Relaxed structures from a DFT study of As on B's site at the coherent twin boundary on (111) in BN (F-43m)

They can include metastable forms and reference structures, such as a clean host or a free molecule. Learned potentials proposed many of the starting structures, and made any amorphous part.

A guest at one site (AsB191N192), relaxed in r2SCAN:
384
Lattice="7.6573 -4.4209 0 0 8.8419 0 0 0 33.382" pbc="T T T"
As 7.37 4.254 0.107
N 6.393 -2.209 1.549
N 1.284 6.64 1.549
N 3.836 -2.203 1.551
N 2.578 0.005 1.566
N 5.114 0.004 1.554
N 1.294 2.229 1.566
N 3.843 2.219 1.552
N 6.4 2.199 1.565
N 0.011 4.423 1.551
N 2.561 4.426 1.554
N 5.105 4.442 1.565
N 0.117 0.067 1.87
B 5.112 -2.938 2.081
B 3.849 -0.732 2.08
B 6.393 -0.73 2.076
B 2.572 1.484 2.083
B 5.119 1.474 2.083
B 1.291 3.698 2.08
B 3.837 3.695 2.083
B 6.389 3.688 2.119
B 0.012 5.895 2.081
B 2.565 5.9 2.077
B 1.345 -0.727 2.168
B 0.043 1.527 2.168
N 5.12 -2.938 3.65
N 6.395 -0.725 3.648
N 5.116 1.481 3.65
N 3.841 3.69 3.65
N 0.016 5.902 3.65
N 2.57 5.9 3.648
N 1.322 -0.748 3.706
N 3.848 -0.732 3.651
N 0.014 1.518 3.706
N 2.567 1.481 3.651
N 1.29 3.698 3.651
N 6.383 3.685 3.683
B 6.391 -3.67 4.19
B 2.582 -1.476 4.197
B 5.122 -1.465 4.171
B 1.298 0.749 4.198
B 3.844 0.743 4.171
B 6.394 0.746 4.169
B 0.013 2.973 4.197
B 2.566 2.957 4.171
B 5.114 2.952 4.183
B 1.293 5.167 4.171
B 3.844 5.163 4.169
B 0.018 7.369 4.19
N 6.393 -3.675 5.746
N 5.121 -1.466 5.737
N 1.293 0.746 5.749
N 3.842 0.743 5.736
N 6.394 0.746 5.735
N 2.565 2.955 5.736
N 5.113 2.952 5.743
N 1.291 5.167 5.737
N 3.843 5.164 5.735
N 0.014 7.373 5.746
N 2.576 -1.472 5.75
N 0.014 2.967 5.75
B 3.847 -2.206 6.262
B 6.394 -2.2 6.262
B 0.013 0.007 6.262
B 2.57 0.005 6.263
B 5.119 0.007 6.255
B 1.29 2.222 6.263
B 3.84 2.216 6.258
B 6.392 2.216 6.26
B 0.013 4.434 6.262
B 2.566 4.428 6.255
B 5.116 4.427 6.26
B 1.293 6.637 6.262
N 3.843 -2.206 7.821
N 6.393 -2.203 7.821
N 0.012 0.006 7.821
N 2.566 0.006 7.821
N 5.117 0.006 7.817
N 1.288 2.218 7.821
N 3.839 2.216 7.819
N 6.392 2.216 7.82
N 0.012 4.431 7.821
N 2.564 4.427 7.817
N 5.116 4.426 7.82
N 1.289 6.637 7.821
B 5.117 -2.942 8.345
B 1.288 -0.731 8.344
B 3.841 -0.732 8.343
B 6.392 -0.73 8.343
B 0.011 1.48 8.344
B 2.564 1.48 8.344
B 5.115 1.479 8.342
B 1.287 3.692 8.343
B 3.839 3.689 8.342
B 6.391 3.69 8.343
B 0.011 5.901 8.345
B 2.565 5.9 8.343
N 5.115 -2.943 9.917
N 1.286 -0.732 9.916
N 3.838 -0.732 9.916
N 6.39 -0.732 9.916
N 0.009 1.479 9.916
N 2.561 1.478 9.916
N 5.114 1.478 9.915
N 1.285 3.69 9.916
N 3.837 3.689 9.915
N 6.39 3.689 9.916
N 0.009 5.9 9.917
N 2.562 5.899 9.916
B 3.838 -2.206 10.438
B 6.39 -2.206 10.438
B 0.009 0.004 10.438
B 2.561 0.004 10.438
B 5.114 0.005 10.438
B 1.285 2.215 10.438
B 3.837 2.215 10.438
B 6.389 2.215 10.438
B 0.009 4.426 10.438
B 2.561 4.425 10.438
B 5.113 4.425 10.438
B 1.285 6.636 10.438
N 3.835 -2.207 11.997
N 6.388 -2.207 11.997
N 0.007 0.003 11.997
N 2.559 0.003 11.997
N 5.112 0.003 11.997
N 1.283 2.214 11.997
N 3.835 2.214 11.997
N 6.388 2.214 11.997
N 0.007 4.424 11.997
N 2.559 4.424 11.997
N 5.112 4.424 11.997
N 1.283 6.635 11.997
B 6.387 -3.681 12.516
B 2.559 -1.471 12.516
B 5.111 -1.471 12.516
B 1.282 0.74 12.516
B 3.835 0.74 12.516
B 6.387 0.74 12.516
B 0.006 2.95 12.516
B 2.559 2.95 12.516
B 5.111 2.95 12.516
B 1.282 5.161 12.516
B 3.835 5.161 12.516
B 0.006 7.371 12.516
N 6.385 -3.682 14.076
N 2.557 -1.472 14.076
N 5.109 -1.472 14.076
N 1.28 0.739 14.076
N 3.833 0.739 14.076
N 6.385 0.739 14.076
N 0.004 2.949 14.076
N 2.557 2.949 14.076
N 5.109 2.949 14.076
N 1.281 5.16 14.076
N 3.833 5.16 14.076
N 0.004 7.37 14.076
B 5.109 -2.946 14.595
B 1.28 -0.735 14.595
B 3.832 -0.735 14.595
B 6.385 -0.735 14.595
B 0.004 1.475 14.595
B 2.556 1.475 14.595
B 5.109 1.475 14.595
B 1.28 3.686 14.595
B 3.832 3.686 14.595
B 6.385 3.686 14.595
B 0.004 5.896 14.595
B 2.556 5.896 14.595
N 5.107 -2.947 16.155
N 1.278 -0.736 16.155
N 3.83 -0.736 16.155
N 6.383 -0.736 16.155
N 0.002 1.474 16.155
N 2.554 1.474 16.155
N 5.107 1.474 16.155
N 1.278 3.685 16.155
N 3.83 3.685 16.155
N 6.383 3.685 16.155
N 0.002 5.895 16.155
N 2.554 5.895 16.155
B 3.83 -2.21 16.674
B 6.382 -2.21 16.674
B 0.001 0 16.674
B 2.554 0 16.674
B 5.106 0 16.674
B 1.277 2.211 16.674
B 3.83 2.211 16.674
B 6.382 2.211 16.674
B 0.001 4.421 16.674
B 2.554 4.421 16.674
B 5.106 4.421 16.674
B 1.277 6.632 16.674
N 6.38 -2.211 18.234
N 2.552 -0.001 18.234
N 5.104 -0.001 18.234
N 1.276 2.21 18.234
N 3.828 2.21 18.234
N 6.38 2.21 18.234
N -0.001 4.42 18.234
N 2.552 4.42 18.234
N 5.104 4.42 18.234
N 1.276 6.631 18.234
N 3.828 6.631 18.234
N -0.001 8.841 18.234
B 5.104 -1.475 18.753
B 7.656 -1.475 18.753
B 1.275 0.736 18.753
B 3.827 0.736 18.753
B 6.38 0.736 18.753
B 2.551 2.946 18.753
B 5.104 2.946 18.753
B 7.656 2.946 18.753
B 1.275 5.157 18.753
B 3.827 5.157 18.753
B 6.38 5.157 18.753
B 2.551 7.367 18.753
N 5.102 -1.476 20.313
N 7.654 -1.476 20.313
N 1.273 0.735 20.313
N 3.826 0.735 20.313
N 6.378 0.735 20.313
N 2.549 2.945 20.313
N 5.102 2.945 20.313
N 7.654 2.945 20.313
N 1.273 5.155 20.313
N 3.826 5.155 20.313
N 6.378 5.155 20.313
N 2.549 7.366 20.313
B 7.654 -2.95 20.832
B 3.825 -0.739 20.832
B 6.377 -0.739 20.832
B 2.549 1.471 20.832
B 5.101 1.471 20.832
B 7.653 1.471 20.832
B 1.273 3.681 20.832
B 3.825 3.681 20.832
B 6.377 3.681 20.832
B 2.549 5.892 20.832
B 5.101 5.892 20.832
B 1.273 8.102 20.832
N 7.652 -2.951 22.392
N 3.823 -0.74 22.392
N 6.375 -0.741 22.392
N 2.547 1.47 22.392
N 5.099 1.47 22.392
N 7.652 1.47 22.392
N 1.271 3.68 22.392
N 3.823 3.68 22.392
N 6.375 3.68 22.392
N 2.547 5.891 22.392
N 5.099 5.891 22.392
N 1.271 8.101 22.392
B 6.375 -2.215 22.911
B 2.546 -0.004 22.911
B 5.099 -0.004 22.911
B 7.651 -0.004 22.911
B 1.27 2.206 22.911
B 3.823 2.206 22.911
B 6.375 2.206 22.911
B 2.546 4.417 22.911
B 5.099 4.417 22.911
B 7.651 4.417 22.911
B 1.27 6.627 22.911
B 3.822 6.627 22.911
N 6.373 -2.216 24.47
N 2.545 -0.004 24.47
N 5.097 -0.005 24.47
N 7.649 -0.005 24.47
N 1.269 2.205 24.47
N 3.821 2.205 24.471
N 6.373 2.205 24.471
N 2.545 4.416 24.47
N 5.097 4.416 24.471
N 7.649 4.416 24.471
N 1.268 6.626 24.47
N 3.82 6.626 24.47
B 5.096 -1.479 24.994
B 7.649 -1.48 24.993
B 1.268 0.731 24.994
B 3.82 0.732 24.994
B 6.372 0.731 24.994
B 2.544 2.942 24.994
B 5.096 2.942 24.995
B 7.648 2.942 24.994
B 1.268 5.152 24.994
B 3.82 5.152 24.994
B 6.372 5.152 24.994
B 2.543 7.364 24.993
N 5.094 -1.479 26.566
N 7.648 -1.483 26.563
N 1.266 0.73 26.567
N 3.819 0.731 26.568
N 6.371 0.729 26.567
N 2.543 2.941 26.568
N 5.094 2.94 26.568
N 7.646 2.941 26.567
N 1.266 5.15 26.566
N 3.817 5.152 26.567
N 6.37 5.151 26.567
N 2.54 7.364 26.563
B 6.37 -2.217 27.087
B 2.542 -0.005 27.088
B 5.094 -0.007 27.09
B 7.647 -0.013 27.084
B 1.267 2.203 27.088
B 3.818 2.204 27.092
B 6.369 2.203 27.09
B 2.542 4.414 27.09
B 5.093 4.413 27.09
B 7.646 4.414 27.089
B 1.265 6.624 27.087
B 3.813 6.628 27.084
N 6.366 -2.218 28.644
N 2.541 -0.005 28.648
N 7.646 -0.019 28.638
N 1.267 2.202 28.648
N 6.368 2.201 28.649
N 5.09 4.414 28.649
N 7.646 4.414 28.65
N 1.263 6.621 28.644
N 3.807 6.631 28.638
N 5.093 -0.007 28.652
N 3.817 2.203 28.655
N 2.54 4.413 28.652
B 7.648 -2.951 29.163
B 3.814 -0.74 29.169
B 6.368 -0.748 29.168
B 7.643 1.446 29.151
B 2.541 1.467 29.173
B 5.093 1.465 29.175
B 1.266 3.672 29.169
B 3.816 3.677 29.175
B 6.368 3.676 29.171
B 2.536 5.888 29.168
B 5.074 5.896 29.151
B 1.268 8.098 29.163
N 7.646 -2.945 30.723
N 3.812 -0.736 30.735
N 6.366 -0.749 30.736
N 7.645 1.425 30.689
N 2.539 1.465 30.742
N 5.093 1.465 30.741
N 1.269 3.668 30.735
N 3.815 3.677 30.741
N 6.373 3.679 30.739
N 2.534 5.887 30.736
N 5.057 5.907 30.689
N 1.273 8.093 30.723
B 6.332 -3.633 31.189
B 0.02 7.299 31.189
B 5.079 -1.466 31.252
B 7.648 -1.477 31.259
B 1.26 0.727 31.253
B 3.815 0.734 31.267
B 6.366 0.717 31.255
B 2.544 2.936 31.267
B 5.092 2.94 31.261
B 1.27 5.131 31.252
B 3.805 5.154 31.255
B 2.545 7.361 31.259
N 6.201 -3.469 32.67
N 0.096 7.105 32.67
N 7.653 -1.467 32.832
N 5.067 -1.431 32.833
N 1.29 0.744 32.833
N 3.816 0.74 32.84
N 6.363 0.708 32.832
N 2.55 2.934 32.84
N 5.094 2.94 32.818
N 1.294 5.103 32.833
N 3.795 5.156 32.832
N 2.557 7.36 32.832
B 6.342 -2.13 33.328
B 1.327 6.556 33.328
B 3.822 -2.206 33.362
B 2.556 -0.009 33.373
B 5.085 0.009 33.361
B 1.27 2.217 33.373
B 3.823 2.207 33.359
B 6.377 2.179 33.351
B 0.001 4.412 33.362
B 2.551 4.399 33.361
B 5.076 4.432 33.352

A guest at one site (AsB191N192), relaxed in r2SCAN:
384
Lattice="7.6573 -4.4209 0 0 8.8419 0 0 0 33.382" pbc="T T T"
As 0.289 -0.166 0.106
N 7.648 0.003 1.55
N 1.265 2.212 1.548
N 3.822 2.218 1.55
N 6.375 2.22 1.548
N 3.815 -2.202 1.551
N 6.365 -2.192 1.565
N 2.554 0.021 1.564
N 5.097 0.006 1.552
N 2.544 4.425 1.552
N 5.081 4.427 1.565
N 1.259 6.62 1.564
N 7.541 -4.354 1.868
B 5.086 -2.936 2.082
B 1.27 -0.733 2.118
B 3.822 -0.725 2.082
B 6.367 -0.722 2.079
B 2.547 1.483 2.08
B 5.094 1.48 2.075
B 7.647 1.475 2.08
B 1.266 3.692 2.075
B 3.81 3.689 2.079
B 2.539 5.896 2.082
B 7.615 -2.893 2.166
B 6.314 3.694 2.166
N 5.092 -2.939 3.65
N 3.818 -0.731 3.649
N 2.539 1.484 3.649
N 5.088 1.479 3.647
N 7.642 1.481 3.649
N 1.264 3.696 3.647
N 2.542 5.902 3.649
N 7.645 -2.903 3.705
N 1.275 -0.736 3.682
N 6.368 -0.723 3.65
N 3.811 3.689 3.65
N 6.336 3.674 3.705
B 6.361 -3.672 4.196
B 2.545 -1.469 4.182
B 5.093 -1.464 4.17
B 7.645 -1.447 4.195
B 3.815 0.743 4.168
B 6.366 0.747 4.17
B 1.268 0.751 4.189
B 5.077 2.945 4.195
B 7.641 2.948 4.189
B 2.537 2.956 4.17
B 1.265 5.168 4.168
B 3.815 5.164 4.17
N 6.365 -3.674 5.748
N 2.545 -1.469 5.742
N 5.094 -1.466 5.735
N 7.645 -1.454 5.749
N 1.266 0.746 5.744
N 3.815 0.743 5.734
N 6.367 0.746 5.735
N 5.082 2.949 5.749
N 2.538 2.955 5.735
N 7.644 2.952 5.744
N 1.265 5.167 5.734
N 3.817 5.164 5.735
B 7.646 -4.414 6.261
B 3.819 -2.204 6.257
B 6.369 -2.199 6.262
B 2.543 0.006 6.259
B 5.093 0.008 6.254
B 7.645 0.013 6.261
B 1.264 2.222 6.261
B 3.812 2.215 6.261
B 6.366 2.216 6.261
B 2.54 4.428 6.254
B 5.089 4.427 6.262
B 1.266 6.638 6.259
N 7.647 -4.414 7.819
N 3.82 -2.205 7.818
N 6.37 -2.202 7.82
N 2.543 0.006 7.819
N 5.094 0.007 7.816
N 7.647 0.01 7.82
N 1.266 2.218 7.82
N 3.815 2.215 7.82
N 6.37 2.216 7.82
N 2.542 4.428 7.816
N 5.093 4.427 7.82
N 1.267 6.638 7.819
B 5.095 -2.941 8.343
B 7.647 -2.94 8.343
B 1.267 -0.731 8.342
B 3.819 -0.731 8.341
B 6.371 -0.729 8.342
B 2.542 1.479 8.344
B 5.094 1.479 8.342
B 7.648 1.481 8.344
B 1.266 3.692 8.342
B 3.817 3.69 8.342
B 6.37 3.69 8.343
B 2.543 5.9 8.341
N 5.097 -2.942 9.915
N 7.649 -2.942 9.915
N 1.269 -0.732 9.915
N 3.821 -0.732 9.914
N 6.373 -0.731 9.915
N 2.544 1.478 9.916
N 5.096 1.478 9.915
N 7.649 1.479 9.916
N 1.268 3.69 9.915
N 3.82 3.689 9.915
N 6.373 3.689 9.915
N 2.545 5.9 9.914
B 7.65 -4.416 10.437
B 3.821 -2.206 10.437
B 6.374 -2.205 10.437
B 2.545 0.005 10.437
B 5.097 0.005 10.437
B 7.65 0.005 10.437
B 1.269 2.215 10.437
B 3.821 2.215 10.437
B 6.373 2.215 10.437
B 2.545 4.426 10.437
B 5.097 4.426 10.437
B 1.269 6.636 10.437
N 7.652 -4.417 11.996
N 3.823 -2.207 11.996
N 6.376 -2.207 11.996
N 2.547 0.004 11.996
N 5.099 0.004 11.996
N 7.652 0.004 11.996
N 1.271 2.214 11.996
N 3.823 2.214 11.996
N 6.375 2.214 11.996
N 2.547 4.425 11.996
N 5.099 4.425 11.996
N 1.271 6.635 11.996
B 6.376 -3.681 12.515
B 2.548 -1.47 12.515
B 5.1 -1.47 12.515
B 7.652 -1.47 12.515
B 1.271 0.74 12.515
B 3.824 0.74 12.515
B 6.376 0.74 12.515
B 2.547 2.951 12.515
B 5.1 2.951 12.515
B 7.652 2.951 12.515
B 1.271 5.161 12.515
B 3.824 5.161 12.515
N 6.378 -3.682 14.075
N 2.549 -1.471 14.075
N 5.102 -1.471 14.075
N 7.654 -1.471 14.075
N 1.273 0.739 14.075
N 3.826 0.739 14.075
N 6.378 0.739 14.075
N 2.549 2.95 14.075
N 5.102 2.95 14.075
N 7.654 2.95 14.075
N 1.273 5.16 14.075
N 3.826 5.16 14.075
B 5.102 -2.945 14.594
B 7.655 -2.945 14.594
B 1.274 -0.735 14.594
B 3.826 -0.735 14.594
B 6.379 -0.735 14.594
B 2.55 1.476 14.594
B 5.102 1.476 14.594
B 7.655 1.476 14.594
B 1.274 3.686 14.594
B 3.826 3.686 14.594
B 6.379 3.686 14.594
B 2.55 5.897 14.594
N 5.104 -2.946 16.154
N 1.276 -0.736 16.154
N 3.828 -0.736 16.154
N 6.38 -0.736 16.154
N -0.001 1.475 16.154
N 2.552 1.475 16.154
N 5.104 1.475 16.154
N 1.276 3.685 16.154
N 3.828 3.685 16.154
N 6.38 3.685 16.154
N -0.001 5.896 16.154
N 2.552 5.895 16.154
B 3.829 -2.21 16.673
B 6.381 -2.21 16.673
B 0 0.001 16.673
B 2.552 0.001 16.673
B 5.105 0.001 16.673
B 1.276 2.211 16.673
B 3.829 2.211 16.673
B 6.381 2.211 16.673
B 0 4.422 16.673
B 2.552 4.421 16.673
B 5.105 4.422 16.673
B 1.276 6.632 16.673
N 3.83 -2.211 18.233
N 6.383 -2.211 18.233
N 0.002 -0.001 18.233
N 2.554 -0.001 18.233
N 5.107 0 18.233
N 1.278 2.21 18.233
N 3.83 2.21 18.233
N 6.383 2.21 18.233
N 0.002 4.42 18.233
N 2.554 4.42 18.233
N 5.107 4.42 18.233
N 1.278 6.631 18.233
B 6.383 -3.685 18.752
B 2.555 -1.474 18.752
B 5.107 -1.474 18.752
B 1.279 0.736 18.752
B 3.831 0.736 18.752
B 6.384 0.736 18.752
B 0.002 2.946 18.752
B 2.555 2.946 18.752
B 5.107 2.946 18.752
B 1.279 5.157 18.752
B 3.831 5.157 18.752
B 0.002 7.367 18.752
N 6.385 -3.686 20.312
N 2.557 -1.476 20.312
N 5.109 -1.476 20.312
N 1.28 0.735 20.312
N 3.833 0.735 20.312
N 6.385 0.735 20.312
N 0.004 2.945 20.312
N 2.557 2.945 20.312
N 5.109 2.945 20.312
N 1.281 5.156 20.312
N 3.833 5.156 20.312
N 0.004 7.366 20.312
B 5.11 -2.949 20.831
B 1.281 -0.739 20.831
B 3.833 -0.739 20.831
B 6.386 -0.739 20.831
B 0.005 1.471 20.831
B 2.557 1.471 20.831
B 5.11 1.471 20.831
B 1.281 3.682 20.831
B 3.833 3.682 20.831
B 6.386 3.682 20.831
B 0.005 5.892 20.831
B 2.557 5.892 20.831
N 5.111 -2.951 22.391
N 1.283 -0.74 22.391
N 3.835 -0.74 22.391
N 6.388 -0.74 22.391
N 0.007 1.47 22.391
N 2.559 1.47 22.391
N 5.112 1.47 22.391
N 1.283 3.681 22.391
N 3.835 3.681 22.391
N 6.388 3.681 22.391
N 0.007 5.891 22.391
N 2.559 5.891 22.391
B 3.836 -2.214 22.91
B 6.388 -2.214 22.909
B 0.007 -0.004 22.91
B 2.56 -0.004 22.91
B 5.112 -0.004 22.91
B 1.284 2.207 22.91
B 3.836 2.207 22.91
B 6.389 2.207 22.91
B 0.007 4.417 22.91
B 2.56 4.417 22.91
B 5.112 4.418 22.909
B 1.284 6.628 22.91
N 3.838 -2.215 24.47
N 6.39 -2.215 24.469
N 0.009 -0.005 24.47
N 2.562 -0.005 24.47
N 5.114 -0.005 24.469
N 1.286 2.205 24.469
N 3.838 2.206 24.469
N 6.391 2.206 24.469
N 0.009 4.416 24.469
N 2.562 4.416 24.469
N 5.114 4.417 24.469
N 1.286 6.627 24.47
B 6.391 -3.689 24.993
B 2.563 -1.479 24.994
B 5.114 -1.479 24.993
B 1.286 0.731 24.993
B 3.839 0.732 24.993
B 6.39 0.731 24.993
B 0.009 2.941 24.991
B 2.562 2.943 24.993
B 5.115 2.943 24.991
B 1.286 5.152 24.993
B 3.838 5.153 24.993
B 0.01 7.363 24.993
N 6.392 -3.69 26.566
N 2.565 -1.48 26.567
N 5.115 -1.48 26.567
N 1.288 0.73 26.566
N 3.841 0.731 26.566
N 6.392 0.729 26.565
N 0.011 2.938 26.562
N 2.565 2.942 26.565
N 5.118 2.943 26.562
N 1.288 5.151 26.566
N 3.84 5.152 26.567
N 0.012 7.362 26.566
B 3.84 -2.217 27.091
B 6.391 -2.217 27.087
B 0.012 -0.007 27.088
B 2.565 -0.007 27.089
B 5.117 -0.006 27.089
B 1.289 2.204 27.086
B 3.845 2.208 27.083
B 6.393 2.204 27.086
B 0.011 4.409 27.083
B 2.564 4.415 27.089
B 5.116 4.416 27.087
B 1.29 6.625 27.089
N 6.391 -2.218 28.647
N 0.012 -0.007 28.649
N 2.568 -0.007 28.648
N 1.292 2.204 28.643
N 3.852 2.21 28.637
N 6.395 2.201 28.643
N 0.012 4.402 28.637
N 5.117 4.417 28.647
N 1.291 6.622 28.648
N 3.842 -2.217 28.654
N 5.118 -0.007 28.651
N 2.566 4.414 28.651
B 2.584 1.475 29.149
B 0.015 5.867 29.149
B 5.117 -2.954 29.172
B 1.29 -0.744 29.17
B 3.842 -0.743 29.174
B 6.392 -0.749 29.168
B 0.01 1.47 29.162
B 5.122 1.468 29.167
B 1.291 3.673 29.167
B 3.845 3.681 29.168
B 6.39 3.678 29.162
B 2.565 5.887 29.174
N 5.12 -2.955 30.741
N 6.389 -0.752 30.734
N 1.286 -0.742 30.738
N 3.843 -0.743 30.739
N 0.013 1.476 30.722
N 2.601 1.487 30.688
N 5.124 1.466 30.734
N 1.293 3.672 30.734
N 3.847 3.686 30.734
N 6.386 3.673 30.722
N 0.013 5.847 30.688
N 2.566 5.886 30.739
B 1.326 0.789 31.188
B 7.638 2.879 31.188
B 6.399 -3.694 31.252
B 2.566 -1.481 31.26
B 5.115 -1.484 31.266
B 3.854 0.733 31.254
B 6.388 0.71 31.251
B 0.01 2.944 31.258
B 5.113 2.941 31.258
B 2.58 2.955 31.251
B 1.292 5.139 31.254
B 3.844 5.155 31.266
N 1.457 0.952 32.669
N 7.562 2.684 32.669
N 6.369 -3.676 32.832
N 2.565 -1.48 32.816
N 5.109 -1.487 32.839
N 3.863 0.735 32.831
N 6.364 0.682 32.832
N 5.102 2.939 32.831
N 0.006 2.955 32.831
N 2.592 2.99 32.832
N 1.295 5.129 32.831
N 3.842 5.162 32.839
B 6.331 2.135 33.327
B 1.317 2.292 33.326
B 3.835 -2.214 33.357
B 6.388 -2.203 33.372
B 2.583 0.012 33.35
B 5.108 -0.022 33.36
B 3.837 2.216 33.36
B 0 4.412 33.36
B 2.573 4.43 33.36
B 5.103 4.412 33.372
B 1.282 6.6 33.35
